Relaxed surfaces of TiZnAl2 (P4/mmm)

Miller indices refer to the conventional cell with roughly a = 3.9 Å, c = 3.9 Å. A slab's termination, or an adsorbate's site, needn't be the most stable one. Unless it was free, the lattice is the bulk crystal's, which may come from another functional.

A (111) slab with H added as an adsorbate (Al8HTi4Zn4), relaxed in RPBE with the first 8 atoms held:
17
Lattice="5.6103 0 0 2.7454 4.8927 0 0 0 21.5942" pbc="T T F"
Zn 1.435 0.84 5.917
Al 4.262 0.846 5.912
Al 2.823 3.303 5.912
Ti 5.617 3.289 6.226
Al 5.656 1.649 8.371
Ti 2.849 1.668 8.432
Al 4.206 4.126 8.371
Zn 7.055 4.131 8.364
Ti 0.116 0.067 10.67
Al 2.93 0.094 10.722
Al 1.516 2.51 10.721
Zn 4.314 2.525 10.671
Ti 5.743 3.363 12.883
Zn 1.516 0.892 13.136
Al 4.335 0.945 13.105
Al 2.947 3.316 13.104
H 7.082 4.151 14.016

A (111) slab with H added as an adsorbate (Al8HTi4Zn4), relaxed in RPBE with the first 8 atoms held:
17
Lattice="5.6103 0 0 2.7454 4.8927 0 0 0 21.5942" pbc="T T F"
Zn 1.435 0.84 5.917
Al 4.262 0.846 5.912
Al 2.823 3.303 5.912
Ti 5.617 3.289 6.226
Al 5.656 1.649 8.371
Ti 2.849 1.668 8.432
Al 4.206 4.126 8.371
Zn 7.055 4.131 8.364
Ti 0.128 0.057 10.689
Al 2.935 0.108 10.697
Al 1.506 2.519 10.699
Zn 4.294 2.517 10.699
Ti 5.732 3.399 12.864
Al 4.399 0.941 13.14
Al 2.918 3.326 13.132
Zn 1.462 0.963 13.165
H 3.003 0.08 13.981

A (111) slab with OH added as an adsorbate (Al8HOTi4Zn4), relaxed in RPBE with the first 8 atoms held:
18
Lattice="5.6103 0 0 2.7454 4.8927 0 0 0 21.5942" pbc="T T F"
Zn 1.435 0.84 5.917
Al 4.262 0.846 5.912
Al 2.823 3.303 5.912
Ti 5.617 3.289 6.226
Al 5.656 1.649 8.371
Ti 2.849 1.668 8.432
Al 4.206 4.126 8.371
Zn 7.055 4.131 8.364
Ti 0.099 0.06 10.706
Al 2.928 0.132 10.743
Al 1.477 2.528 10.669
Zn 4.295 2.538 10.667
Ti 5.803 3.426 12.934
Zn 1.47 1.008 12.995
Al 3.075 3.267 12.99
Al 4.465 1.004 13.188
O 6.592 4.644 14.482
H 3.203 0.109 15.118

A (111) slab with OH added as an adsorbate (Al8HOTi4Zn4), relaxed in RPBE with the first 8 atoms held:
18
Lattice="5.6103 0 0 2.7454 4.8927 0 0 0 21.5942" pbc="T T F"
Zn 1.435 0.84 5.917
Al 4.262 0.846 5.912
Al 2.823 3.303 5.912
Ti 5.617 3.289 6.226
Al 5.656 1.649 8.371
Ti 2.849 1.668 8.432
Al 4.206 4.126 8.371
Zn 7.055 4.131 8.364
Ti 0.108 0.063 10.712
Al 2.931 0.092 10.706
Al 1.514 2.512 10.706
Zn 4.304 2.52 10.655
Ti 5.753 3.369 12.849
Zn 1.554 0.911 13.022
Al 4.389 1.012 13.118
Al 3.029 3.331 13.117
O 7.199 4.218 14.271
H 7.105 4.165 15.238

A (111) slab with OH added as an adsorbate (Al8HOTi4Zn4), relaxed in RPBE with the first 8 atoms held:
18
Lattice="5.6103 0 0 2.7454 4.8927 0 0 0 21.5942" pbc="T T F"
Zn 1.435 0.84 5.917
Al 4.262 0.846 5.912
Al 2.823 3.303 5.912
Ti 5.617 3.289 6.226
Al 5.656 1.649 8.371
Ti 2.849 1.668 8.432
Al 4.206 4.126 8.371
Zn 7.055 4.131 8.364
Ti 0.124 0.071 10.649
Al 2.944 0.063 10.718
Al 1.495 2.537 10.716
Zn 4.294 2.513 10.747
Zn 1.555 0.913 12.989
Al 4.313 0.897 13.024
Al 2.89 3.319 13.023
Ti 5.702 3.34 13.277
O 5.599 3.297 15.11
H 5.018 2.985 15.815
